Relaxed point defects in SbAsS3 (Pnma)

Each is one defect in a periodic cell, named by the atoms that it adds and removes. Nearby atoms may have rearranged, and its site needn't be the most stable one. Unless it was free, the lattice is the bulk crystal's, which may come from another functional.

Co in place of one As atom (As11CoS36Sb12, charge +3, atomic moments summing to 0.8 μB), relaxed in r2SCAN+rVV10:
60
Lattice="0 -11.1324 0 -11.2783 0 0 0 0 -11.3016" pbc="T T T"
Sb -9.204 -10.222 -11.034
Sb -9.366 -6.489 -10.939
Sb -9.406 -2.824 -10.939
S -4.387 -10.206 -10.669
S -4.162 -6.617 -10.705
S -4.135 -2.663 -10.7
As -6.02 -8.4 -9.96
As -6.073 -0.862 -9.952
S -10.546 -8.402 -9.885
S -10.577 -0.893 -9.905
S -10.737 -4.674 -9.823
As -6.264 -4.615 -9.768
S -7.593 -10.222 -9.084
S -7.654 -6.385 -9.057
S -7.683 -2.863 -9.05
S -1.993 -10.173 -7.839
S -2.124 -2.928 -7.577
S -2.128 -6.377 -7.539
As -0.418 -8.448 -7.068
As -0.68 -4.648 -7.079
As -0.405 -0.771 -7.069
S -4.854 -8.337 -6.986
S -4.832 -0.945 -7.04
S -5.108 -4.668 -6.874
S -10.205 -10.201 -6.313
S -9.81 -6.572 -6.259
S -9.791 -2.7 -6.256
Sb -3.558 -10.213 -5.79
Sb -3.883 -6.465 -5.663
Sb -3.859 -2.815 -5.733
Sb -7.428 -8.441 -5.514
Sb -7.748 -4.625 -5.465
Sb -7.46 -0.836 -5.49
S -1.15 -8.513 -4.88
S -1.153 -0.751 -4.881
S -1.058 -4.64 -4.697
S -6.115 -10.203 -4.284
Co -11.091 -10.203 -4.245
S -6.577 -6.579 -4.168
As -10.726 -6.401 -4.243
As -10.707 -2.884 -4.241
S -6.592 -2.69 -4.153
S -9.215 -9.178 -3.465
S -9.227 -0.091 -3.451
S -9.254 -4.635 -3.397
S -3.722 -8.434 -2.424
S -3.703 -0.853 -2.427
S -3.666 -4.618 -2.242
S -0.578 -10.18 -1.946
As -5.174 -10.21 -1.542
S -0.759 -6.417 -1.519
S -0.738 -2.819 -1.516
As -5.164 -6.448 -1.399
As -5.128 -2.818 -1.39
Sb -1.95 -8.392 -0.653
S -7.001 -8.305 -0.675
S -6.88 -4.619 -0.654
S -7.021 -0.969 -0.68
Sb -1.923 -0.847 -0.646
Sb -2.035 -4.607 -0.262

Co in place of one As atom (As11CoS36Sb12, charge -3, atomic moments summing to 1 μB), relaxed in r2SCAN+rVV10:
60
Lattice="0 -11.1324 0 -11.2783 0 0 0 0 -11.3016" pbc="T T T"
Sb -9.305 -10.665 -11.224
Sb -9.554 -7.001 -11.1
Sb -9.377 -3.272 -11.032
S -4.308 -6.984 -10.657
S -4.508 -10.73 -10.6
S -4.484 -3.274 -10.546
S -10.704 -8.923 -9.965
S -10.746 -5.154 -9.88
S -10.524 -1.36 -9.923
As -6.23 -1.104 -9.865
As -6.364 -8.611 -9.82
As -6.194 -4.907 -9.809
S -7.761 -10.543 -9.105
S -7.892 -7.034 -9.097
S -7.837 -3.467 -9.039
S -1.961 -9.603 -7.879
S -2.071 -2.545 -7.926
S -2.109 -6.121 -7.828
As -0.309 -8.198 -7.055
S -5.022 -7.916 -7.145
As -0.756 -4.342 -7.13
S -4.76 -0.445 -7.132
S -4.976 -4.224 -7.004
As -0.279 -0.551 -6.968
S -10.071 -9.895 -6.253
S -9.959 -2.259 -6.287
S -9.722 -6.055 -6.198
Sb -3.647 -9.703 -5.996
Sb -3.76 -6.084 -5.942
Sb -3.455 -2.323 -5.874
Sb -7.555 -4.083 -5.355
Sb -7.456 -0.402 -5.363
Sb -7.696 -7.821 -5.347
S -1.436 -0.475 -5.061
S -1.497 -4.272 -5.02
S -0.971 -8.119 -4.816
S -6.309 -9.696 -4.178
As -10.717 -6.288 -4.184
S -6.435 -5.982 -4.187
S -6.242 -2.205 -4.191
Co -10.703 -9.803 -4.079
As -10.552 -2.259 -4.078
S -9.223 -0.357 -3.521
S -9.256 -7.967 -3.396
S -9.126 -3.928 -3.376
S -3.609 -9.138 -2.295
S -3.645 -4.942 -2.192
S -0.178 -10.341 -2.039
S -3.578 -1.424 -2.038
As -5.13 -10.639 -1.511
S -0.736 -6.792 -1.503
As -5.071 -3.223 -1.427
S -0.717 -3.035 -1.365
As -5.266 -6.797 -1.304
S -7.052 -8.735 -0.691
S -6.985 -5.167 -0.659
S -7.224 -1.406 -0.555
Sb -1.751 -9.223 -0.531
Sb -1.842 -4.995 -0.257
Sb -2.04 -1.263 -0.01

Sn in place of one Sb atom (As12S36Sb11Sn, charge +1), loosely relaxed in r2SCAN+rVV10:
60
Lattice="0 -11.1324 0 -11.2783 0 0 0 0 -11.3016" pbc="T T T"
Sb -9.257 -6.541 -11.077
Sb -9.27 -2.779 -11.095
Sn -8.859 -10.222 -10.597
S -4.371 -10.211 -10.599
S -4.409 -6.511 -10.615
S -4.386 -2.785 -10.611
S -10.514 -0.853 -10.07
S -10.509 -8.46 -10.048
S -10.647 -4.659 -9.925
As -6.083 -8.314 -9.756
As -6.225 -4.658 -9.826
As -6.099 -1.013 -9.763
S -7.738 -2.834 -9.052
S -7.733 -6.465 -9.039
S -7.417 -10.213 -8.663
S -1.994 -10.206 -7.969
S -1.992 -6.501 -7.953
S -1.993 -2.784 -7.95
As -0.48 -8.349 -7.159
As -0.483 -0.935 -7.16
S -4.9 -8.357 -7.142
S -4.894 -4.657 -7.148
As -0.482 -4.639 -7.108
S -4.899 -0.96 -7.137
S -9.923 -10.197 -6.378
S -9.94 -6.484 -6.371
S -9.941 -2.783 -6.372
Sb -3.603 -10.222 -6.018
Sb -3.616 -6.506 -6.006
Sb -3.618 -2.808 -6
Sb -7.597 -8.313 -5.407
Sb -7.554 -4.607 -5.427
Sb -7.578 -0.9 -5.408
S -1.326 -8.357 -5.071
S -1.331 -0.909 -5.074
S -1.347 -4.636 -5.022
As -10.761 -10.183 -4.295
S -6.343 -10.17 -4.272
As -10.743 -6.464 -4.276
S -6.333 -6.456 -4.267
As -10.735 -2.763 -4.274
S -6.323 -2.758 -4.264
S -9.255 -8.327 -3.479
S -9.245 -4.618 -3.497
S -9.249 -0.921 -3.483
S -3.722 -8.362 -2.211
S -3.723 -4.632 -2.156
S -3.696 -0.941 -2.202
S -0.829 -10.198 -1.555
S -0.814 -6.47 -1.479
S -0.794 -2.798 -1.465
As -5.152 -10.199 -1.422
As -5.182 -6.393 -1.422
As -5.145 -2.855 -1.427
S -7.043 -4.655 -0.653
S -7.257 -8.504 -0.494
S -7.255 -0.804 -0.495
Sb -1.995 -8.373 -0.328
Sb -1.972 -0.887 -0.311
Sb -1.756 -4.634 -0.097

Sn in place of one Sb atom (As12S36Sb11Sn, atomic moments summing to 0.7 μB), relaxed in r2SCAN+rVV10:
60
Lattice="0 -11.1324 0 -11.2783 0 0 0 0 -11.3016" pbc="T T T"
Sn -9.202 -10.204 -10.955
Sb -9.312 -6.485 -10.988
Sb -9.33 -2.795 -10.999
S -4.317 -10.19 -10.613
S -4.306 -6.471 -10.62
S -4.286 -2.79 -10.62
S -10.552 -8.328 -9.877
As -6.133 -4.642 -9.88
S -10.572 -0.947 -9.897
As -6.154 -8.37 -9.835
S -10.585 -4.641 -9.837
As -6.178 -0.915 -9.831
S -7.659 -6.481 -9.052
S -7.673 -2.758 -9.059
S -7.579 -10.196 -8.961
S -2.02 -10.217 -7.885
S -2.016 -6.53 -7.87
S -2.014 -2.774 -7.867
S -4.914 -8.38 -7.087
As -0.508 -8.35 -7.105
S -4.879 -4.667 -7.084
As -0.492 -4.649 -7.053
S -4.911 -0.964 -7.081
As -0.511 -0.943 -7.103
S -9.916 -10.206 -6.345
S -9.954 -6.492 -6.347
S -9.954 -2.795 -6.343
Sb -3.661 -10.234 -5.939
Sb -3.652 -6.53 -5.922
Sb -3.643 -2.805 -5.915
Sb -7.614 -8.331 -5.401
Sb -7.589 -4.626 -5.386
Sb -7.608 -0.916 -5.397
S -1.313 -8.365 -4.99
S -1.348 -4.645 -4.969
S -1.316 -0.919 -4.99
As -10.766 -10.188 -4.261
S -6.373 -10.185 -4.242
As -10.753 -6.484 -4.235
S -6.348 -6.477 -4.232
As -10.751 -2.764 -4.233
S -6.35 -2.769 -4.229
S -9.249 -8.327 -3.454
S -9.245 -4.636 -3.451
S -9.248 -0.943 -3.452
S -3.64 -8.323 -2.211
S -3.645 -4.619 -2.215
S -3.63 -0.916 -2.201
S -0.712 -10.18 -1.46
As -5.155 -10.199 -1.398
As -5.136 -6.474 -1.411
S -0.741 -6.455 -1.449
As -5.118 -2.786 -1.407
S -0.743 -2.763 -1.442
S -6.971 -4.626 -0.668
S -7.05 -8.383 -0.629
S -7.053 -0.865 -0.628
Sb -1.955 -8.328 -0.291
Sb -1.973 -4.609 -0.252
Sb -1.944 -0.888 -0.272

Sn in place of one Sb atom (As24S72Sb23Sn, charge -1), relaxed in r2SCAN+rVV10:
120
Lattice="-11.2783 -11.1324 0 11.2783 -11.1324 0 0 -11.1324 11.3016" pbc="T T T"
Sb 1.925 -10.202 0.249
Sb 1.923 -13.947 0.32
Sb 1.919 -6.445 0.32
Sb 1.942 -17.622 0.354
Sb 1.945 -2.77 0.361
S -4.041 -10.194 0.517
S -4.176 -13.962 0.63
S -4.169 -6.432 0.626
S -4.403 -17.659 0.746
S 6.868 -13.858 0.745
S 6.805 -10.205 0.782
S 0.641 -19.534 1.358
As -6.029 -15.973 1.409
As 5.23 -15.56 1.414
S -10.644 -11.99 1.354
As 5.011 -11.953 1.43
As 4.983 -8.439 1.444
S 0.714 -15.817 1.543
S 0.715 -12.116 1.468
As -6.27 -12.037 1.492
As -6.266 -8.353 1.485
S 0.714 -8.281 1.463
S 0.716 -4.575 1.55
S -7.674 -10.191 2.073
S 3.603 -14.035 2.25
S 3.605 -6.372 2.248
S 3.554 -17.867 2.311
S -7.731 -13.645 2.32
S 3.495 -10.19 2.303
S -2.076 -21.347 3.445
S -2.04 -17.858 3.434
S -2.079 -13.732 3.417
S 9.239 -13.705 3.434
S -2.143 -10.219 3.435
S -2.082 -6.701 3.416
As -0.588 -23.177 4.16
S -5.009 -19.514 4.23
As -0.574 -19.499 4.166
S -4.784 -15.815 4.231
S 6.498 -15.747 4.231
As -0.661 -12.058 4.153
S 6.265 -12.051 4.23
As -0.652 -8.357 4.158
S 6.232 -19.497 4.281
S -5.047 -12.069 4.282
As -0.377 -15.789 4.368
As 10.903 -15.751 4.368
S 1.264 -25.155 4.97
S 1.527 -21.344 5.045
S 1.263 -17.536 4.97
S 1.25 -14.012 4.961
S 1.436 -10.212 5.014
S 1.247 -6.418 4.962
Sb -3.808 -21.351 5.372
Sb -3.621 -17.685 5.411
Sb 7.654 -17.648 5.405
Sb -3.625 -13.917 5.406
Sb 7.658 -13.876 5.413
Sb -3.824 -10.216 5.39
Sb 3.628 -23.238 5.945
Sb -7.668 -19.473 5.886
Sb 3.631 -19.458 5.942
Sb 3.61 -12.091 5.89
Sb -7.491 -15.798 5.958
Sb 3.79 -15.768 5.956
S -1.51 -26.898 6.298
S -1.247 -23.105 6.344
S -1.25 -19.586 6.343
S -1.509 -15.791 6.299
S -1.32 -11.992 6.343
S -1.321 -8.44 6.344
As 0.335 -10.208 6.931
As 0.392 -21.336 6.977
S -6.528 -21.348 7.089
S 4.76 -21.348 7.135
S -6.301 -17.661 7.083
As -10.684 -17.622 7.149
S 5.011 -17.598 7.102
S -6.268 -13.967 7.1
As 0.589 -13.927 7.144
S 4.977 -13.904 7.084
As 0.574 -25.062 7.159
As 0.584 -17.613 7.163
S 2.075 -26.931 7.879
S 2.031 -23.428 7.914
S -9.257 -19.305 7.863
S 2.03 -19.267 7.911
S 2.076 -15.767 7.878
S 2.022 -12.258 7.865
S -3.608 -27.196 9.021
S -3.51 -23.164 8.959
S -3.51 -19.489 8.964
S -3.607 -15.462 9.028
S 7.653 -23.098 9.195
S 7.656 -19.558 9.207
As -4.816 -21.33 9.715
S -0.758 -25.147 9.847
As 6.221 -24.945 9.823
S 10.504 -21.325 9.832
As 6.23 -17.719 9.823
S -0.654 -28.834 9.896
S -0.649 -21.327 9.914
As 6.196 -21.33 9.903
S -0.758 -17.505 9.851
S -0.653 -13.824 9.888
As -5.319 -25.042 10.013
As -5.308 -17.621 10.006
S -6.884 -23.278 10.592
S -6.881 -19.378 10.588
S 4.343 -26.935 10.652
S 4.087 -23.167 10.702
S 4.077 -19.491 10.707
S 4.343 -15.721 10.656
Sb -2.057 -26.926 10.979
Sb -2.032 -23.178 10.993
Sb -2.03 -19.472 11
Sb -2.056 -15.722 10.982
Sb -1.683 -30.609 11.225
Sb 9.584 -23.18 11.212
Sn -9.354 -21.331 11.192

Zn in place of one As atom (As11S36Sb12Zn, charge -1), loosely relaxed in r2SCAN+rVV10:
60
Lattice="0 -11.1324 0 -11.2783 0 0 0 0 -11.3016" pbc="T T T"
Sb -9.231 -10.233 -11.109
Sb -9.295 -6.521 -11.087
Sb -9.29 -2.815 -11.067
S -4.19 -6.539 -10.672
S -4.188 -2.742 -10.677
S -4.302 -10.212 -10.609
S -10.49 -8.396 -9.928
As -6.065 -8.387 -9.913
S -10.528 -4.67 -9.907
S -10.493 -0.926 -9.922
As -6.052 -0.892 -9.919
As -6.177 -4.648 -9.848
S -7.585 -10.213 -9.146
S -7.638 -6.466 -9.133
S -7.637 -2.831 -9.123
S -1.982 -10.203 -7.861
S -2.14 -6.439 -7.886
S -2.138 -2.873 -7.919
As -0.77 -4.65 -7.167
S -4.957 -8.383 -7.062
S -4.958 -0.913 -7.083
As -0.386 -8.478 -7.006
S -5.057 -4.663 -6.962
As -0.353 -0.792 -7.004
S -10.073 -10.206 -6.472
S -9.884 -6.557 -6.259
S -9.879 -2.712 -6.263
Sb -3.665 -10.221 -5.952
Sb -3.68 -2.795 -5.959
Sb -3.692 -6.507 -5.923
Sb -7.715 -4.621 -5.316
Sb -7.703 -8.344 -5.186
Sb -7.723 -0.899 -5.194
S -1.447 -4.632 -5.028
S -1.293 -8.423 -4.94
S -1.287 -0.86 -4.943
As -10.791 -6.53 -4.201
S -6.432 -6.487 -4.154
S -6.438 -2.758 -4.166
As -10.809 -2.721 -4.21
Zn -10.847 -10.193 -4.132
S -6.39 -10.194 -4.054
S -9.32 -4.635 -3.376
S -9.396 -8.363 -3.321
S -9.404 -0.893 -3.323
S -3.591 -8.384 -2.279
S -3.593 -0.891 -2.288
S -3.564 -4.642 -2.222
S -0.623 -10.186 -1.613
As -5.129 -10.202 -1.456
As -5.075 -6.485 -1.44
S -0.71 -6.457 -1.422
As -5.084 -2.782 -1.441
S -0.716 -2.789 -1.432
S -6.914 -8.345 -0.71
S -6.898 -4.637 -0.693
S -6.909 -0.94 -0.715
Sb -1.92 -8.358 -0.384
Sb -1.922 -0.877 -0.396
Sb -2 -4.614 -0.222

Zn in place of one As atom (As11S36Sb12Zn, charge +1), loosely relaxed in r2SCAN+rVV10:
60
Lattice="0 -11.1324 0 -11.2783 0 0 0 0 -11.3016" pbc="T T T"
Sb -9.465 -6.62 -11.054
Sb -9.198 -10.307 -11.036
Sb -9.264 -2.918 -11.018
S -4.023 -6.607 -10.743
S -4.344 -10.347 -10.645
S -4.272 -2.751 -10.638
As -5.916 -0.976 -10.005
S -10.631 -8.474 -9.929
As -6.239 -8.415 -9.856
S -10.624 -4.772 -9.874
As -6.242 -4.748 -9.809
S -10.37 -1.027 -9.835
S -7.628 -10.09 -9.066
S -7.72 -6.584 -9.129
S -7.638 -3.104 -9.064
S -2.049 -6.676 -8.008
S -2.014 -2.364 -7.908
S -2.227 -10.087 -7.772
As -0.672 -8.318 -7.163
S -4.743 -4.524 -7.225
S -5.036 -8.313 -7.055
As -0.287 -4.51 -7.01
S -5.084 -0.794 -7.016
As -0.76 -0.712 -7.02
S -10.122 -6.348 -6.441
S -9.993 -2.816 -6.277
Sb -3.463 -6.313 -5.968
Sb -3.699 -2.66 -5.964
Sb -3.873 -10.168 -5.791
Sb -7.223 -8.115 -5.639
Sb -7.531 -4.523 -5.357
S -9.853 -9.73 -5.29
Sb -7.788 -0.738 -5.23
S -1.526 -4.563 -5.105
S -1.397 -8.216 -4.982
S -1.552 -0.848 -4.922
As -11.007 -6.617 -4.358
S -6.327 -2.633 -4.279
S -6.477 -10.002 -4.164
S -6.232 -6.342 -4.207
As -10.57 -2.99 -4.042
Zn -11.173 -10.897 -3.757
S -9.402 -8.347 -3.818
S -9.123 -4.668 -3.413
S -9.292 -1.209 -3.217
S -3.6 -8.631 -2.338
S -3.55 -0.993 -2.28
S -3.561 -4.53 -2.238
S -0.482 -10.25 -1.61
As -5.064 -10.261 -1.507
S -0.825 -6.507 -1.454
As -5.017 -2.826 -1.491
As -5.194 -6.49 -1.381
S -0.588 -2.828 -1.412
S -6.881 -8.344 -0.748
S -6.827 -4.8 -0.728
S -7.038 -1.025 -0.636
Sb -2.108 -8.339 -0.364
Sb -1.794 -0.907 -0.436
Sb -1.987 -4.633 -0.243

Zn in place of one As atom (As11S36Sb12Zn, atomic moments summing to 0.5 μB), loosely relaxed in r2SCAN+rVV10:
60
Lattice="0 -11.1324 0 -11.2783 0 0 0 0 -11.3016" pbc="T T T"
Sb -9.461 -6.65 -11.108
Sb -9.214 -10.329 -11.041
Sb -9.279 -2.939 -11.008
S -4.008 -6.641 -10.736
S -4.36 -10.353 -10.616
S -4.234 -2.753 -10.642
As -5.86 -0.944 -10.011
S -10.617 -8.497 -9.949
As -6.238 -8.447 -9.865
S -10.63 -4.807 -9.901
As -6.259 -4.783 -9.797
S -10.373 -1.058 -9.819
S -7.752 -6.61 -9.162
S -7.624 -10.129 -9.075
S -7.649 -3.143 -9.077
S -2.109 -6.667 -8.005
S -2.092 -2.321 -7.91
S -2.316 -10.09 -7.765
S -5.037 -8.263 -7.051
As -0.751 -8.297 -7.104
S -4.842 -4.509 -7.141
As -0.335 -4.445 -7.028
S -5.155 -0.756 -6.992
As -0.832 -0.654 -7.041
S -10.186 -6.323 -6.487
S -10.02 -2.839 -6.317
Sb -3.37 -6.326 -5.864
Sb -3.76 -2.616 -5.936
Sb -7.206 -7.923 -5.764
Sb -3.954 -10.106 -5.712
Sb -7.269 -4.668 -5.532
S -9.841 -9.633 -5.19
Sb -7.591 -0.77 -5.2
S -1.6 -4.496 -5.138
S -1.52 -8.184 -4.984
S -1.541 -0.821 -4.918
As -10.832 -6.473 -4.324
S -6.283 -2.68 -4.224
S -6.406 -10.091 -4.059
S -6.149 -6.35 -4.134
As -10.527 -3.006 -4.088
Zn -11.127 -10.914 -3.763
S -9.337 -8.214 -3.777
S -9.109 -4.765 -3.531
S -9.269 -1.296 -3.243
S -3.625 -8.627 -2.358
S -3.574 -1.003 -2.293
S -3.568 -4.59 -2.214
S -0.481 -10.281 -1.621
As -5.152 -10.267 -1.544
S -0.82 -6.516 -1.452
As -5.026 -2.808 -1.482
As -5.141 -6.456 -1.396
S -0.627 -2.846 -1.411
S -6.917 -8.391 -0.743
S -6.825 -4.814 -0.716
S -6.981 -1.036 -0.664
Sb -2.122 -8.358 -0.398
Sb -1.825 -0.919 -0.435
Sb -1.976 -4.65 -0.212
